Relaxed crystal structures

Sr3Fe2O5 (Immm), relaxed in HSE06:
{"group": "Immm", "cell": {"a": 3.513, "b": 3.955, "c": 20.869}, "sites": [["Sr", "2a", 0, 0, 0], ["Sr", "4i", 0, 0, 0.1876], ["Fe", "4i", 0, 0, 0.4038], ["O", "2c", 0.5, 0.5, 0], ["O", "4i", 0, 0, 0.3077], ["O", "4j", 0.5, 0, 0.0955]]}

HfVO4 (C2/m), relaxed in r2SCAN:
{"group": "C2/m", "cell": {"a": 12.701, "b": 3.855, "c": 6.657, "beta": 107.42}, "sites": [["Hf", "4i", 0.1054, 0, 0.2094], ["V", "4i", 0.1945, 0, 0.7924], ["O", "4i", 0.0605, 0, 0.8789], ["O", "4i", 0.1284, 0, 0.5344], ["O", "4i", 0.2656, 0, 0.1417], ["O", "4i", 0.3461, 0, 0.7675]]}

HfVO4 (P2/c), relaxed in r2SCAN:
{"group": "P2/c", "cell": {"a": 4.847, "b": 5.115, "c": 5, "beta": 96.83}, "sites": [["Hf", "2f", 0.5, 0.7395, 0.25], ["V", "2e", 0, 0.1988, 0.25], ["O", "4g", 0.2474, 0.0642, 1.0183], ["O", "4g", 0.2633, 0.421, 0.4045]]}

HfTiO4 (P2/c), no spin, relaxed in r2SCAN:
{"group": "P2/c", "cell": {"a": 4.769, "b": 5.533, "c": 5.04, "beta": 92.95}, "sites": [["Hf", "2f", 0.5, 0.6968, 0.25], ["Ti", "2e", 0, 0.1752, 0.25], ["O", "4g", 0.2228, 0.1005, 0.9463], ["O", "4g", 0.2657, 0.3897, 0.4058]]}

Gd2W3O12 (C2/c), relaxed in r2SCAN:
{"group": "C2/c", "cell": {"a": 7.67, "b": 11.436, "c": 11.44, "beta": 109.83}, "sites": [["Gd", "8f", 0.1779, 0.1267, 0.0933], ["W", "4e", 0, 0.8816, 0.25], ["W", "8f", 0.1564, 0.3574, 0.5517], ["O", "8f", 0.0133, 0.041, 0.8909], ["O", "8f", 0.0721, 0.2986, 0.9587], ["O", "8f", 0.1125, 0.2128, 0.4227], ["O", "8f", 0.1382, 0.4665, 0.4412], ["O", "8f", 0.1967, 0.2081, 0.7798], ["O", "8f", 0.2253, 0.4301, 0.6985]]}

Sc4V2O9 (P-3c1), relaxed in r2SCAN:
{"group": "P-3c1", "cell": {"a": 5.233, "c": 14.108}, "sites": [["Sc", "4d", "1/3", "2/3", 0.0256], ["Sc", "4d", "1/3", "2/3", 0.3142], ["V", "4c", 0, 0, 0.151], ["O", "6f", 0.2924, 0, 0.25], ["O", "12g", 0.0344, 0.3547, 0.9158]]}

Sc4Cr2O9 (P-3c1), relaxed in r2SCAN:
{"group": "P-3c1", "cell": {"a": 5.207, "c": 14.065}, "sites": [["Sc", "4d", "1/3", "2/3", 0.0265], ["Sc", "4d", "1/3", "2/3", 0.315], ["Cr", "4c", 0, 0, 0.1533], ["O", "6f", 0.2897, 0, 0.25], ["O", "12g", 0.0343, 0.3522, 0.9151]]}
